Relaxed structures from a DFT study of a free-standing (101) film of 4 cation layers cut from anatase (I41/amd) TiO2; 2×1 cell, with 1 × (O replaced by 2 F) on each face per 39 Å² cell

They can include metastable forms, forms that only their symmetry keeps from distorting, and reference structures, such as a clean host or a free molecule. Many lattices were held, and may come from another functional. Learned potentials proposed many of the starting structures, and made any amorphous part.

A film (4 F, 30 O and 16 Ti atoms), relaxed in r2SCAN+rVV10:
50
Lattice="7.5494 0 0 1.8873 5.1251 0 0 0 29.1" pbc="T T F"
F 1.913 0.116 7.01
F 3.763 2.925 8.107
O 7.567 3.037 8.184
Ti 3.8 4.839 8.72
O 3.816 0.011 8.912
O 7.53 0.043 8.885
Ti 7.567 4.641 9.013
O 1.904 1.451 9.555
O 5.663 1.532 9.562
Ti 7.536 1.874 9.615
Ti 3.807 1.847 9.747
O 3.769 3.673 10.418
O 7.581 3.726 10.538
O 3.794 1.489 11.59
O 7.543 1.514 11.634
Ti 3.788 3.361 12.32
Ti 7.547 3.28 12.443
O 1.895 3.697 12.527
O 5.671 3.689 12.514
O 1.899 0.057 13.046
O 5.665 0.052 13.106
Ti 3.789 0.448 13.211
Ti 7.549 0.406 13.21
O 3.771 2.247 13.949
O 7.575 2.246 14
O 3.766 0.068 15.099
O 7.569 0.067 15.151
Ti 3.791 1.907 15.889
Ti 7.551 1.865 15.889
O 5.675 2.262 15.994
O 1.892 2.256 16.054
O 3.784 3.742 16.572
O 7.557 3.75 16.587
Ti 5.681 4.159 16.657
Ti 1.89 4.078 16.78
O 3.798 0.8 17.466
O 7.546 0.825 17.51
O 5.646 3.714 18.562
O 1.91 3.766 18.682
Ti 7.533 0.468 19.353
Ti 3.804 0.44 19.485
O 5.677 0.782 19.538
O 1.887 0.863 19.545
Ti 5.661 2.798 20.087
O 3.81 2.271 20.216
O 7.525 2.304 20.188
Ti 1.878 2.601 20.38
O 5.66 4.402 20.916
F 1.916 4.514 20.992
F 1.876 2.197 22.09

A film (4 F, 30 O and 16 Ti atoms), relaxed in r2SCAN+rVV10:
50
Lattice="7.5494 0 0 1.8873 5.1251 0 0 0 29.3" pbc="T T F"
F 1.907 0.133 7.012
F 3.752 2.944 8.108
O 7.552 3.068 8.175
Ti 3.787 4.856 8.721
O 3.801 0.028 8.92
O 7.518 0.064 8.88
Ti 7.554 4.667 9.025
O 1.89 1.475 9.547
O 5.651 1.552 9.559
Ti 7.525 1.903 9.592
Ti 3.791 1.866 9.748
O 3.755 3.689 10.421
O 7.571 3.736 10.539
O 3.779 1.499 11.589
O 7.535 1.525 11.618
Ti 3.778 3.364 12.323
Ti 7.536 3.302 12.468
O 1.885 3.704 12.526
O 5.658 3.699 12.512
O 1.888 0.07 13.049
O 5.655 0.061 13.091
Ti 7.542 0.444 13.15
Ti 3.774 0.459 13.218
O 3.773 2.247 13.948
O 7.545 2.238 14.002
O 7.541 0.048 15.117
O 3.774 0.056 15.103
Ti 3.777 1.889 15.901
Ti 7.54 1.868 15.955
O 1.879 2.25 16.008
O 5.664 2.248 16.024
O 3.771 3.738 16.565
O 7.545 3.726 16.611
Ti 1.886 4.132 16.628
Ti 5.656 4.156 16.684
O 7.563 0.741 17.498
O 3.755 0.8 17.463
F 1.909 3.631 18.58
O 5.626 3.724 18.584
Ti 3.769 0.473 19.515
Ti 7.543 0.518 19.518
O 5.651 0.851 19.467
O 1.888 0.901 19.56
Ti 5.642 2.813 20.12
O 3.805 2.284 20.335
O 7.507 2.274 20.316
Ti 1.895 2.63 20.645
O 1.866 4.435 20.865
O 5.675 4.432 20.935
F 1.875 2.048 22.288

A film (4 F, 30 O and 16 Ti atoms), relaxed in r2SCAN+rVV10:
50
Lattice="7.5494 0 0 1.8873 5.1251 0 0 0 29.1" pbc="T T F"
F 5.684 0.117 6.989
F 7.531 2.924 8.095
O 3.783 3.037 8.169
Ti 7.559 4.842 8.699
O 0.03 0.012 8.9
O 3.749 0.043 8.868
Ti 3.785 4.638 9.001
O 1.88 1.531 9.548
O 5.67 1.452 9.537
Ti 3.755 1.878 9.606
Ti 7.576 1.836 9.728
O 7.532 3.677 10.4
O 3.798 3.728 10.523
O 3.763 1.518 11.617
O 7.56 1.494 11.577
Ti 7.544 3.379 12.28
Ti 3.772 3.265 12.443
O 1.886 3.697 12.496
O 5.662 3.694 12.515
O 5.665 0.063 13.026
O 1.882 0.055 13.088
Ti 3.764 0.415 13.215
Ti 7.563 0.429 13.183
O 7.541 2.256 13.931
O 3.775 2.247 13.989
O 3.788 0.065 15.125
O 7.537 0.077 15.091
Ti 7.522 1.95 15.805
Ti 3.783 1.823 15.925
O 1.885 2.267 15.991
O 5.657 2.25 16.023
O 3.773 3.749 16.567
O 7.549 3.745 16.557
Ti 1.912 4.114 16.609
Ti 5.65 4.1 16.81
O 3.763 0.804 17.495
O 7.535 0.823 17.462
O 1.903 3.733 18.559
O 5.663 3.714 18.647
Ti 7.469 0.554 19.298
Ti 3.783 0.351 19.498
O 1.877 0.838 19.478
O 5.656 0.799 19.525
Ti 1.921 2.68 19.99
O 7.578 2.283 20.177
O 3.731 2.289 20.265
Ti 5.634 2.708 20.513
F 1.872 4.4 20.917
O 5.622 4.453 20.997
F 5.719 1.972 22.111
